Relaxed point defects in Hf2N2Se (P-3m1)

Each is one defect in a periodic cell, named by the atoms that it adds and removes. Nearby atoms may have rearranged, and its site needn't be the most stable one. Unless it was free, the lattice is the bulk crystal's, which may come from another functional.

N in place of one Hf atom (Hf23N25Se12, charge -4, atomic moments summing to 0.7 μB), loosely relaxed in r2SCAN:
60
Lattice="7.2214 0 -6.6308 -3.6107 6.2539 -6.6308 3.6107 6.2539 6.6308" pbc="T T T"
N 1.847 5.028 -9.081
N 5.44 5.169 -9.076
N 3.724 8.283 -9.112
Hf 1.693 7.194 -8.775
Hf 5.486 7.285 -8.793
Hf 3.67 4.109 -8.658
Se 0.044 6.212 -6.71
Se 5.425 9.363 -6.653
Se 5.401 3.116 -6.647
Se 3.596 6.236 -6.639
Se 1.811 9.385 -6.612
Hf 3.602 8.315 -4.658
Hf 3.583 2.025 -4.585
Hf -1.761 5.209 -4.605
Hf 1.826 5.194 -4.6
Hf 5.397 5.232 -4.602
Hf 7.237 8.317 -4.607
Hf 0.036 8.355 -4.618
Hf 5.428 11.346 -4.61
N 5.059 0.731 -4.182
N 3.585 4.128 -4.179
N 0.037 4.159 -4.185
N 7.257 4.646 -4.182
N -1.523 7.162 -4.186
N 1.823 7.27 -4.208
N 5.405 7.325 -4.22
N 3.601 10.359 -4.211
N 7.299 10.358 -4.19
N 6.207 2.651 -2.857
N 1.813 5.216 -2.456
N 5.306 5.285 -2.45
N 3.601 8.313 -2.472
N 7.224 8.29 -2.465
N 0.075 8.401 -2.457
N 1.865 11.462 -2.463
N 0.011 2.102 -2.444
N 3.511 2.056 -2.435
N 9.137 5.281 -2.447
Hf 7.203 4.315 -2.147
Hf 1.77 1.028 -1.984
Hf 3.591 4.126 -2.026
Hf 0.018 4.161 -1.987
Hf 1.807 7.295 -2.049
Hf 5.401 7.305 -2.049
Hf 9.062 7.314 -1.989
Hf 3.627 10.378 -2.046
Hf 0.04 10.467 -2.024
Se 7.192 6.23 -0.098
Se 0.006 6.307 -0.102
Se 1.834 3.165 -0.02
Se 3.617 6.279 -0.005
Se 5.409 9.342 0.002
Se 1.845 9.369 -0.02
Se 0.028 12.469 -0.017
Hf 5.441 5.195 2.027
Hf 1.862 5.282 2.027
Hf 3.629 8.35 2.025
N 3.662 4.199 2.448
N 5.369 7.267 2.442
N 1.839 7.356 2.44

Se in place of one N atom (Hf24N23Se13, charge +1), loosely relaxed in r2SCAN:
60
Lattice="7.2214 0 -6.6308 -3.6107 6.2539 -6.6308 3.6107 6.2539 6.6308" pbc="T T T"
N 1.744 5.133 -9.082
N 5.48 5.136 -9.078
Se 3.61 8.339 -8.923
Hf 3.608 4.183 -8.659
Hf 1.505 7.124 -8.589
Hf 5.712 7.122 -8.582
Se 1.808 3.128 -6.634
Se 5.42 3.137 -6.63
Se -0.06 6.213 -6.64
Se 3.631 6.199 -6.602
Se 5.46 9.429 -6.602
Hf 7.223 2.085 -4.816
Hf 3.612 8.338 -4.651
Hf 3.593 2.073 -4.601
Hf -1.784 5.204 -4.602
Hf 1.85 5.185 -4.612
Hf 5.418 5.228 -4.602
Hf 0.016 8.331 -4.601
Hf 7.224 8.39 -4.61
Hf 5.403 11.456 -4.602
N 5.378 1.02 -4.173
N 3.654 4.135 -4.166
N 0.04 4.163 -4.203
N 7.222 4.207 -4.18
N -1.768 7.273 -4.177
N 1.825 7.261 -4.213
N 5.435 7.33 -4.212
N 3.572 10.42 -4.211
N 7.231 10.475 -4.164
N -0.001 2.085 -2.476
N 1.846 5.19 -2.458
N 5.381 5.304 -2.451
N 0.095 8.327 -2.451
N 3.609 8.337 -2.481
N 7.22 8.384 -2.457
N 1.767 11.441 -2.455
N 3.511 2.069 -2.45
N 9.057 5.304 -2.447
Hf 1.739 1.012 -2.05
Hf 0.056 4.127 -2.049
Hf 3.624 4.163 -2.029
Hf 1.868 7.268 -2.044
Hf 5.406 7.366 -2.044
Hf 9.033 7.366 -2.049
Hf -0.014 10.414 -2.028
Hf 3.554 10.379 -2.044
Hf 7.221 4.512 -1.946
Se 1.812 3.118 -0.002
Se 5.36 3.143 0.029
Se 0.07 6.224 -0.007
Se 3.611 6.247 0
Se 7.216 6.327 -0.003
Se 10.82 6.253 -0.001
Se 1.802 9.379 0.001
Hf 1.803 5.232 2.031
Hf 5.371 5.187 2.021
Hf 3.612 8.339 1.982
N 1.791 7.332 2.428
N 5.391 7.262 2.427
N 3.561 4.149 2.467

Se in place of one Hf atom (Hf23N24Se13, charge -2), loosely relaxed in r2SCAN:
60
Lattice="7.2214 0 -6.6308 -3.6107 6.2539 -6.6308 3.6107 6.2539 6.6308" pbc="T T T"
N 1.829 5.115 -9.068
N 5.403 5.183 -9.081
N 3.542 8.385 -9.104
Hf 5.451 7.289 -8.777
Hf 3.629 4.118 -8.675
Hf 1.759 7.21 -8.655
Se 5.354 3.148 -6.749
Se 0.031 6.233 -6.681
Se 3.611 6.263 -6.672
Se 5.406 9.346 -6.669
Se 1.826 9.385 -6.63
Hf 3.65 2.099 -4.557
Hf -1.791 5.217 -4.607
Hf 1.779 5.231 -4.597
Hf 5.397 5.173 -4.573
Hf 3.612 8.312 -4.623
Hf 7.235 8.292 -4.607
Hf 0.009 8.351 -4.605
Hf 5.435 11.377 -4.617
Se 6.593 2.522 -4.324
N 0.005 4.156 -4.188
N 3.541 4.208 -4.182
N 7.313 4.368 -4.15
N -1.586 7.183 -4.167
N 1.814 7.306 -4.195
N 5.407 7.26 -4.198
N 7.244 10.35 -4.2
N 3.619 10.377 -4.195
N 5.25 0.822 -4.138
N 0.029 2.087 -2.456
N 1.776 5.244 -2.451
N 3.618 8.314 -2.461
N 7.219 8.276 -2.466
N 1.865 11.476 -2.456
N 3.623 2.1 -2.431
N 5.395 5.196 -2.434
N 9.074 5.238 -2.441
N 0.033 8.397 -2.44
Hf 1.815 1.05 -1.993
Hf 0.001 4.165 -2.01
Hf 3.573 4.168 -2.003
Hf 7.245 4.246 -1.988
Hf 1.795 7.312 -2.031
Hf 5.414 7.275 -2.035
Hf 9.065 7.299 -2.009
Hf 3.63 10.388 -2.029
Hf 0.04 10.467 -2.004
Se 1.859 3.162 -0.052
Se 7.223 6.242 -0.033
Se -0.002 6.265 -0.033
Se 3.635 6.272 -0.009
Se 5.423 9.35 -0.003
Se 1.831 9.363 -0.02
Se 0.025 12.457 -0.044
Hf 1.891 5.244 2.021
Hf 5.458 5.218 2.039
Hf 3.648 8.346 2.032
N 1.844 7.318 2.442
N 3.664 4.208 2.453
N 5.446 7.305 2.455

Hf in place of one N atom (Hf25N23Se12, charge +1), loosely relaxed in r2SCAN:
60
Lattice="7.2214 0 -6.6308 -3.6107 6.2539 -6.6308 3.6107 6.2539 6.6308" pbc="T T T"
N 5.432 5.034 -9.106
N 1.697 5.098 -9.09
Hf 3.638 8.333 -8.889
Hf 3.565 4.172 -8.684
Hf 5.89 6.983 -8.503
Hf 1.315 7.056 -8.481
Se 3.594 6.33 -6.866
Se 5.354 9.325 -6.854
Se 1.79 3.157 -6.633
Se 5.351 3.189 -6.643
Se 7.199 12.423 -6.65
Se -0.191 6.236 -6.474
Hf 7.226 2.084 -5.094
Hf 3.614 8.335 -4.669
Hf -1.861 5.218 -4.558
Hf 1.806 5.203 -4.638
Hf 7.221 8.33 -4.64
Hf 3.645 2.124 -4.549
Hf 5.488 5.176 -4.534
Hf -0.046 8.302 -4.549
Hf 5.408 11.526 -4.535
N 1.832 7.275 -4.265
N 5.405 7.316 -4.259
N 3.586 10.403 -4.256
N 0.012 4.173 -4.219
N 3.664 4.21 -4.224
N 7.155 10.435 -4.229
N 5.655 1.198 -3.914
N 7.254 3.892 -3.915
N -2.038 7.413 -3.934
N 0 2.1 -2.476
N 3.452 2.141 -2.469
N 1.855 5.181 -2.487
N 9.168 5.344 -2.471
N 5.372 5.35 -2.459
N 0.164 8.315 -2.47
N 3.608 8.332 -2.509
N 7.208 8.379 -2.487
N 1.769 11.442 -2.481
Hf 1.733 1.008 -2.083
Hf 0.064 4.146 -2.087
Hf 1.881 7.245 -2.08
Hf 5.411 7.389 -2.069
Hf 9.033 7.376 -2.087
Hf 0 10.379 -2.058
Hf 3.525 10.369 -2.07
Hf 3.642 4.195 -2.049
Hf 7.264 4.733 -1.854
Se 5.505 3.099 -0.23
Se 1.892 3.149 -0.017
Se 3.644 6.25 -0.002
Se 1.776 9.358 -0.004
Se 0.098 6.098 0.174
Se 7.306 6.418 0.182
Hf 5.417 5.219 1.996
Hf 3.612 8.346 1.979
Hf 1.827 5.168 2.076
N 3.625 4.111 2.405
N 1.807 7.321 2.415
N 5.404 7.284 2.42

Hf in place of one N atom (Hf25N23Se12, charge +3), loosely relaxed in r2SCAN:
60
Lattice="7.2214 0 -6.6308 -3.6107 6.2539 -6.6308 3.6107 6.2539 6.6308" pbc="T T T"
N 1.75 5.194 -9.1
N 5.398 5.216 -9.064
Hf 3.601 4.155 -8.665
Hf 1.698 7.276 -8.684
Hf 5.456 7.271 -8.646
Se 5.338 3.128 -6.671
Se 3.589 6.558 -6.695
Se 6.014 9.428 -6.714
Se 1.867 3.161 -6.638
Se -0.039 6.228 -6.627
Se 7.196 6.221 -6.62
Hf 3.618 9.355 -6.54
Hf 7.207 2.083 -4.845
Hf 5.407 5.191 -4.661
Hf 3.614 2.09 -4.641
Hf -1.84 5.209 -4.591
Hf 1.719 5.183 -4.608
Hf -0.069 8.28 -4.568
Hf 7.269 8.295 -4.557
Hf 5.457 11.455 -4.585
N 3.635 10.205 -4.38
N 7.232 4.101 -4.298
N 3.584 4.2 -4.255
N -0.051 4.159 -4.189
Hf 3.594 8.044 -4.234
N 7.217 10.409 -4.161
N 5.496 1.08 -4.146
N 1.718 7.228 -4.114
N 5.482 7.248 -4.131
N -1.949 7.345 -4.105
N 9.125 5.25 -2.553
N 0.028 2.068 -2.496
N 3.574 2.082 -2.526
N 5.387 5.227 -2.506
N 1.887 11.437 -2.525
N 1.752 5.183 -2.447
N -0.008 8.306 -2.443
N 7.263 8.32 -2.422
Hf 7.265 4.417 -2.282
N 3.615 8.265 -2.229
Hf 1.81 1.027 -2.088
Hf 3.552 4.195 -2.128
Hf 9.095 7.303 -2.074
Hf 0.084 10.431 -2.129
Hf -0.027 4.137 -2.035
Hf 3.613 10.363 -2.001
Hf 1.731 7.237 -1.912
Hf 5.48 7.269 -1.937
Se 1.705 3.101 -0.061
Se 4.827 3.081 -0.105
Se 7.258 6.066 0
Se 3.635 6.216 0.003
Se 1.913 9.392 0
Hf 1.874 5.203 1.922
Hf 5.424 5.193 1.989
Hf 3.625 8.332 1.976
N 3.644 4.117 2.392
N 1.838 7.283 2.402
N 5.437 7.271 2.384
Se 3.617 6.242 6.594

Hf in place of one N atom (Hf25N23Se12, charge +5, atomic moments summing to 1.6 μB), loosely relaxed in r2SCAN:
60
Lattice="7.2214 0 -6.6308 -3.6107 6.2539 -6.6308 3.6107 6.2539 6.6308" pbc="T T T"
N 5.094 7.382 -10.527
Hf 3.659 8.303 -9.187
N 5.477 5.032 -9.096
N 1.649 5.14 -9.082
Hf 3.559 4.187 -8.676
Hf 5.881 6.944 -8.402
Hf 1.308 7.07 -8.447
Se 3.582 6.407 -6.96
Se 5.294 9.286 -6.979
Se 7.182 12.36 -6.667
Se 1.825 3.189 -6.635
Se 5.32 3.237 -6.639
Se -0.21 6.229 -6.488
Hf 7.184 2.037 -5.32
Hf 3.606 8.342 -4.657
Hf -1.86 5.184 -4.562
Hf 1.812 5.209 -4.628
Hf 7.245 8.33 -4.614
Hf 3.649 2.157 -4.532
Hf 5.518 5.196 -4.476
Hf -0.077 8.261 -4.503
Hf 5.391 11.543 -4.516
N 1.817 7.289 -4.279
N 5.412 7.334 -4.267
N 3.585 10.416 -4.282
N 0.025 4.164 -4.228
N 3.7 4.247 -4.194
N 7.124 10.445 -4.215
N 5.681 1.222 -3.926
N 7.246 3.81 -3.818
N 0.021 2.087 -2.491
N 3.449 2.139 -2.457
N 1.849 5.199 -2.481
N 3.604 8.349 -2.513
N 7.232 8.381 -2.475
N 1.759 11.439 -2.486
N 9.114 5.346 -2.436
N 5.459 5.402 -2.412
N 0.132 8.231 -2.433
Hf 1.726 1.008 -2.094
Hf 0.089 4.1 -2.103
Hf 1.917 7.252 -2.052
Hf 9.063 7.407 -2.097
Hf 3.506 10.362 -2.051
Hf 3.655 4.223 -2.022
Hf 5.403 7.443 -2.045
Hf 0.008 10.357 -2.036
Hf 7.281 4.759 -1.7
Se 5.552 3.091 -0.323
Se 1.921 3.157 0.009
Se 3.641 6.233 -0.001
Se 1.753 9.358 0.001
Se 0.115 6.082 0.19
Se 7.293 6.483 0.155
Hf 3.629 8.336 1.944
Hf 5.396 5.212 2.009
Hf 1.834 5.158 2.107
N 3.612 4.067 2.435
N 1.824 7.301 2.417
N 5.429 7.283 2.409

Hf in place of one N atom (Hf25N23Se12, charge +7), relaxed in r2SCAN:
60
Lattice="7.2214 0 -6.6308 -3.6107 6.2539 -6.6308 3.6107 6.2539 6.6308" pbc="T T T"
N 5.084 7.411 -10.511
Hf 3.607 8.353 -9.449
N 5.47 5.067 -9.072
N 1.615 5.193 -9.041
Hf 3.533 4.195 -8.656
Hf 5.873 6.937 -8.301
Hf 1.268 7.073 -8.294
Se 3.572 6.41 -6.979
Se 5.277 9.259 -7.007
Se 1.821 3.188 -6.629
Se 5.308 3.253 -6.638
Se 7.165 12.336 -6.643
Se -0.243 6.207 -6.48
Hf 7.235 2.077 -5.532
Hf 1.814 5.195 -4.612
Hf 3.611 8.335 -4.641
Hf 7.239 8.349 -4.606
Hf 3.633 2.165 -4.521
Hf -1.884 5.181 -4.53
Hf 5.527 5.205 -4.474
Hf -0.062 8.248 -4.47
Hf 5.371 11.564 -4.469
N 1.819 7.278 -4.274
N 5.424 7.325 -4.275
N 3.59 10.412 -4.276
N 0.006 4.175 -4.228
N 3.718 4.247 -4.192
N 7.099 10.468 -4.195
N 5.68 1.265 -3.883
N 7.285 3.837 -3.886
N 0.004 2.089 -2.493
N 1.859 5.177 -2.477
N 3.608 8.337 -2.508
N 7.228 8.398 -2.473
N 1.755 11.439 -2.48
N 3.463 2.106 -2.438
N 9.126 5.331 -2.437
N 5.497 5.39 -2.413
N 0.108 8.182 -2.411
Hf 1.705 1.005 -2.121
Hf 0.085 4.102 -2.123
Hf 9.05 7.405 -2.116
Hf 3.679 4.227 -2.028
Hf 1.926 7.232 -2.041
Hf 5.408 7.437 -2.04
Hf 0.019 10.338 -2.029
Hf 3.495 10.344 -2.041
Hf 7.303 4.758 -1.664
Se 5.586 3.072 -0.364
Se 1.985 3.164 -0.009
Se 3.657 6.209 0.008
Se 1.741 9.353 0.004
Se 0.152 6.078 0.152
Se 7.3 6.481 0.157
Hf 3.615 8.337 1.931
Hf 5.402 5.214 2.023
Hf 1.87 5.159 2.106
N 3.636 4.038 2.441
N 1.805 7.293 2.41
N 5.421 7.292 2.407

Hf in place of one N atom (Hf25N23Se12, charge -1), relaxed in r2SCAN:
60
Lattice="7.2214 0 -6.6308 -3.6107 6.2539 -6.6308 3.6107 6.2539 6.6308" pbc="T T T"
N 5.425 5.005 -9.089
N 1.684 5.079 -9.095
Hf 3.637 8.353 -8.87
Hf 3.561 4.209 -8.692
Hf 1.322 7.049 -8.51
Hf 5.916 6.981 -8.539
Se 3.599 6.333 -6.86
Se 5.373 9.336 -6.808
Se 1.793 3.148 -6.626
Se 5.354 3.188 -6.637
Se 7.206 12.429 -6.638
Se -0.186 6.235 -6.477
Hf 7.224 2.085 -5.087
Hf 3.612 8.342 -4.654
Hf 1.79 5.196 -4.619
Hf 7.208 8.34 -4.628
Hf 3.64 2.12 -4.548
Hf -1.835 5.232 -4.534
Hf 5.494 5.191 -4.524
Hf -0.053 8.273 -4.53
Hf 5.402 11.527 -4.538
N 1.85 7.267 -4.274
N 5.396 7.305 -4.271
N 3.58 10.415 -4.26
N -0.003 4.132 -4.233
N 3.656 4.205 -4.241
N 7.165 10.453 -4.242
N 5.668 1.202 -3.895
N 7.266 3.901 -3.908
N -2.047 7.445 -3.899
N -0.003 2.086 -2.475
N 3.433 2.132 -2.47
N 1.896 5.155 -2.476
N 9.205 5.341 -2.468
N 3.611 8.324 -2.508
N 0.175 8.352 -2.453
N 7.21 8.448 -2.481
N 1.744 11.427 -2.488
N 5.318 5.346 -2.447
Hf 1.741 0.999 -2.092
Hf 0.069 4.165 -2.105
Hf 3.656 4.169 -2.058
Hf 1.864 7.214 -2.102
Hf 5.449 7.376 -2.094
Hf 8.987 7.379 -2.114
Hf -0.001 10.376 -2.052
Hf 3.518 10.372 -2.079
Hf 7.269 4.758 -1.913
Se 5.502 3.105 -0.217
Se 1.895 3.142 -0.009
Se 3.632 6.247 0.015
Se 1.786 9.356 -0.008
Se 0.097 6.101 0.162
Se 7.301 6.416 0.167
Hf 5.403 5.208 1.999
Hf 3.618 8.33 1.993
Hf 1.821 5.181 2.084
N 3.615 4.097 2.397
N 1.796 7.345 2.399
N 5.418 7.273 2.414

Hf in place of one N atom (Hf25N23Se12, charge -3, atomic moments summing to 1.7 μB), loosely relaxed in r2SCAN:
60
Lattice="7.2214 0 -6.6308 -3.6107 6.2539 -6.6308 3.6107 6.2539 6.6308" pbc="T T T"
N 1.745 5.047 -9.105
N 5.489 5.069 -9.105
Hf 1.449 7.098 -8.764
Hf 5.795 7.11 -8.772
Hf 3.633 4.244 -8.663
Hf 3.623 8.364 -7.831
Se 7.219 0.013 -6.61
Se 5.41 3.128 -6.612
Se -0.031 6.211 -6.629
Se 3.61 6.113 -6.527
Se 5.559 9.472 -6.543
Hf 3.559 2.073 -4.623
Hf -1.784 5.192 -4.626
Hf 1.827 5.179 -4.599
Hf 5.403 5.213 -4.583
Hf 3.623 8.323 -4.567
Hf 0.044 8.35 -4.61
Hf 7.227 8.378 -4.585
Hf 5.411 11.443 -4.602
N 5.324 0.999 -4.211
Hf 7.219 2.075 -4.187
N 3.61 4.126 -4.2
N 0.039 4.157 -4.2
N 7.23 4.227 -4.175
N -1.699 7.255 -4.202
N 1.849 7.258 -4.203
N 5.441 7.333 -4.212
N 3.565 10.395 -4.205
N 7.247 10.47 -4.21
N -0.03 2.087 -2.464
N 3.428 2.075 -2.48
N 5.236 5.297 -2.46
N 9.179 5.332 -2.459
N 0.194 8.376 -2.475
N 7.213 8.458 -2.45
N 1.828 5.19 -2.449
N 3.639 8.317 -2.444
N 1.787 11.45 -2.449
Hf 7.216 4.666 -2.117
Hf 5.48 7.325 -2.055
Hf 1.707 1.016 -2.02
Hf 0.047 4.12 -2.019
Hf 3.594 4.115 -2.039
Hf 1.881 7.253 -2.038
Hf 8.979 7.353 -2.043
Hf -0.005 10.423 -2.036
Hf 3.562 10.377 -2.039
Se 1.795 3.114 0.012
Se 0.049 6.24 0.018
Se 3.601 6.271 0.019
Se 7.193 6.316 0.033
Se 1.823 9.377 -0.004
Se 5.389 9.361 0.009
Se 5.283 3.207 0.083
Hf 1.812 5.249 2.036
Hf 5.383 5.201 2.035
Hf 3.603 8.342 2.006
N 3.583 4.17 2.427
N 5.35 7.261 2.434
N 1.795 7.353 2.423

Hf in place of one N atom (Hf25N23Se12, charge +2, atomic moments summing to 0.9 μB), relaxed in r2SCAN:
60
Lattice="7.2214 0 -6.6308 -3.6107 6.2539 -6.6308 3.6107 6.2539 6.6308" pbc="T T T"
N 5.429 5.02 -9.107
N 1.665 5.103 -9.087
Hf 3.65 8.316 -8.957
Hf 3.554 4.169 -8.682
Hf 1.33 7.044 -8.464
Hf 5.902 6.961 -8.501
Se 3.595 6.339 -6.889
Se 5.347 9.311 -6.881
Se 7.193 12.417 -6.654
Se 1.793 3.161 -6.636
Se 5.345 3.192 -6.646
Se -0.197 6.236 -6.488
Hf 7.226 2.081 -5.123
Hf 3.602 8.334 -4.668
Hf -1.868 5.206 -4.558
Hf 1.813 5.201 -4.634
Hf 7.221 8.325 -4.634
Hf 3.656 2.129 -4.544
Hf 5.507 5.178 -4.518
Hf -0.063 8.302 -4.532
Hf 5.398 11.528 -4.535
N 1.812 7.274 -4.272
N 5.394 7.318 -4.261
N 3.577 10.405 -4.266
N 0.015 4.182 -4.222
N 3.685 4.214 -4.213
N 7.137 10.431 -4.224
N 5.664 1.198 -3.909
N 7.262 3.872 -3.9
N -2.052 7.409 -3.924
N 0.011 2.112 -2.483
N 3.459 2.122 -2.461
N 1.871 5.174 -2.486
N 9.141 5.364 -2.46
N 0.153 8.322 -2.458
N 3.588 8.328 -2.514
N 7.206 8.358 -2.486
N 1.774 11.455 -2.482
N 5.414 5.369 -2.442
Hf 1.726 1.024 -2.081
Hf 0.072 4.151 -2.088
Hf 1.87 7.236 -2.075
Hf 5.389 7.404 -2.063
Hf 9.054 7.41 -2.086
Hf 3.506 10.349 -2.065
Hf 3.661 4.194 -2.043
Hf 0.002 10.392 -2.047
Hf 7.287 4.711 -1.821
Se 5.52 3.089 -0.256
Se 1.904 3.154 -0.013
Se 3.645 6.245 -0.004
Se 1.767 9.361 -0.002
Se 0.101 6.097 0.181
Se 7.301 6.426 0.163
Hf 5.408 5.229 2.002
Hf 3.619 8.353 1.965
Hf 1.826 5.174 2.08
N 3.622 4.114 2.417
N 1.817 7.329 2.416
N 5.415 7.293 2.419

Hf in place of one N atom (Hf25N23Se12, charge +4, atomic moments summing to 0.9 μB), loosely relaxed in r2SCAN:
60
Lattice="7.2214 0 -6.6308 -3.6107 6.2539 -6.6308 3.6107 6.2539 6.6308" pbc="T T T"
N 1.734 5.194 -9.103
N 5.385 5.22 -9.063
Hf 3.596 4.146 -8.668
Hf 1.698 7.284 -8.69
Hf 5.445 7.275 -8.654
Se 5.334 3.13 -6.674
Se 3.586 6.585 -6.687
Se 6.008 9.46 -6.739
Se 1.87 3.162 -6.636
Se -0.033 6.238 -6.628
Se 7.181 6.23 -6.612
Hf 3.622 9.337 -6.488
Hf 7.208 2.071 -4.883
Hf 5.405 5.195 -4.661
Hf 3.617 2.103 -4.642
Hf -1.844 5.209 -4.59
Hf 1.711 5.191 -4.605
Hf -0.072 8.287 -4.571
Hf 7.265 8.289 -4.556
Hf 5.466 11.459 -4.584
N 3.638 10.159 -4.409
N 7.238 4.095 -4.304
N 3.58 4.219 -4.256
N 5.501 1.08 -4.152
N -0.059 4.161 -4.19
Hf 3.589 8.057 -4.153
N 7.21 10.402 -4.163
N 1.717 7.24 -4.109
N -1.955 7.348 -4.113
N 5.466 7.25 -4.121
N 9.115 5.232 -2.562
N 0.028 2.064 -2.496
N 3.58 2.095 -2.531
N 5.419 5.207 -2.507
N 1.917 11.437 -2.535
N 1.738 5.188 -2.445
N -0.02 8.311 -2.446
N 7.265 8.311 -2.422
Hf 7.278 4.353 -2.319
N 3.614 8.247 -2.2
Hf 1.817 1.034 -2.093
Hf 3.548 4.206 -2.134
Hf 9.095 7.291 -2.079
Hf 0.097 10.434 -2.139
Hf -0.036 4.134 -2.035
Hf 1.706 7.23 -1.892
Hf 5.504 7.247 -1.921
Hf 3.616 10.38 -1.941
Se 1.718 3.108 -0.067
Se 4.837 3.106 -0.124
Se 7.265 6.043 -0.007
Se 3.637 6.22 0.002
Se 1.898 9.391 0.002
Hf 1.881 5.208 1.912
Hf 5.422 5.203 1.983
Hf 3.625 8.335 1.979
N 3.657 4.125 2.387
N 1.838 7.282 2.4
N 5.443 7.275 2.38
Se 3.623 6.237 6.585

Hf in place of one N atom (Hf25N23Se12, charge +6, atomic moments summing to 0.8 μB), loosely relaxed in r2SCAN:
60
Lattice="7.2214 0 -6.6308 -3.6107 6.2539 -6.6308 3.6107 6.2539 6.6308" pbc="T T T"
Hf 3.755 8.254 -9.392
N 5.481 5.048 -9.086
N 1.623 5.198 -9.057
Hf 3.53 4.203 -8.679
Hf 1.307 7.109 -8.357
Hf 5.936 6.913 -8.311
Se 3.573 6.442 -7.02
Se 5.268 9.254 -7.016
Se 5.256 3.283 -6.659
Se 1.811 3.19 -6.634
Se 7.176 12.389 -6.634
Se -0.207 6.218 -6.495
Hf 7.111 2.148 -5.457
Hf -1.863 5.178 -4.551
Hf 1.811 5.194 -4.619
Hf 3.617 8.345 -4.647
Hf 7.24 8.34 -4.603
Hf 3.626 2.16 -4.526
Hf 5.518 5.199 -4.461
Hf -0.038 8.259 -4.5
Hf 5.378 11.569 -4.49
N 1.842 7.273 -4.27
N 5.419 7.321 -4.269
N 3.599 10.421 -4.271
N 0.015 4.157 -4.229
N 3.699 4.25 -4.198
N 7.107 10.469 -4.207
N 5.695 1.277 -3.891
N 7.265 3.814 -3.874
N -2.069 7.382 -3.913
N -0.002 2.074 -2.489
N 1.848 5.183 -2.475
N 3.619 8.35 -2.507
N 7.223 8.396 -2.474
N 1.758 11.441 -2.479
N 3.458 2.124 -2.445
N 9.111 5.325 -2.428
N 5.467 5.379 -2.407
N 0.139 8.204 -2.425
Hf 1.709 1.004 -2.101
Hf 0.087 4.09 -2.121
Hf 1.938 7.241 -2.053
Hf 9.042 7.39 -2.103
Hf 3.657 4.224 -2.016
Hf 5.408 7.431 -2.033
Hf 0.016 10.352 -2.027
Hf 3.505 10.362 -2.044
Hf 7.279 4.699 -1.709
Se 5.508 3.106 -0.251
Se 1.929 3.141 -0.001
Se 3.648 6.228 0.005
Se 1.737 9.359 0.009
Se 7.299 6.458 0.145
Se 0.147 6.063 0.193
Hf 3.614 8.325 1.942
Hf 5.402 5.21 2.01
Hf 1.854 5.149 2.116
N 3.621 4.055 2.449
N 1.802 7.289 2.42
N 5.42 7.287 2.412

Hf in place of one N atom (Hf25N23Se12, charge -2, atomic moments summing to 2.5 μB), loosely relaxed in r2SCAN:
60
Lattice="7.2214 0 -6.6308 -3.6107 6.2539 -6.6308 3.6107 6.2539 6.6308" pbc="T T T"
N 1.754 5.041 -9.103
N 5.482 5.058 -9.103
Hf 1.442 7.083 -8.763
Hf 5.78 7.097 -8.765
Hf 3.631 4.203 -8.668
Hf 3.625 8.344 -7.81
Se 7.217 0.004 -6.621
Se 5.423 3.122 -6.604
Se -0.039 6.214 -6.627
Se 3.605 6.09 -6.538
Se 5.563 9.463 -6.542
Hf 3.57 2.078 -4.627
Hf -1.785 5.183 -4.624
Hf 1.828 5.188 -4.594
Hf 5.393 5.221 -4.606
Hf 3.615 8.335 -4.562
Hf 0.028 8.354 -4.605
Hf 7.232 8.37 -4.59
Hf 5.412 11.434 -4.603
N 5.336 0.994 -4.207
Hf 7.212 2.081 -4.195
N 3.618 4.136 -4.198
N 0.044 4.158 -4.199
N 7.227 4.263 -4.191
N -1.724 7.25 -4.192
N 1.838 7.265 -4.199
N 5.435 7.333 -4.199
N 3.564 10.404 -4.202
N 7.244 10.448 -4.2
N -0.002 2.097 -2.466
N 3.436 2.097 -2.48
N 5.291 5.33 -2.472
N 9.127 5.355 -2.477
N 0.169 8.387 -2.473
N 1.844 5.194 -2.445
N 3.618 8.332 -2.438
N 7.225 8.384 -2.445
N 1.774 11.451 -2.45
Hf 7.223 4.585 -2.135
Hf 1.727 1.018 -2.018
Hf 0.059 4.13 -2.018
Hf 3.623 4.13 -2.039
Hf 1.858 7.263 -2.032
Hf 5.425 7.354 -2.033
Hf 9.041 7.376 -2.018
Hf -0.027 10.436 -2.037
Hf 3.551 10.391 -2.031
Se 1.79 3.117 0.022
Se 0.05 6.245 0.008
Se 3.606 6.274 0.01
Se 7.197 6.301 0.009
Se 1.819 9.378 -0.003
Se 5.393 9.366 0.008
Se 5.272 3.2 0.087
Hf 5.385 5.206 2.035
Hf 1.827 5.253 2.007
Hf 3.611 8.346 1.997
N 3.581 4.179 2.43
N 5.365 7.268 2.432
N 1.803 7.351 2.431
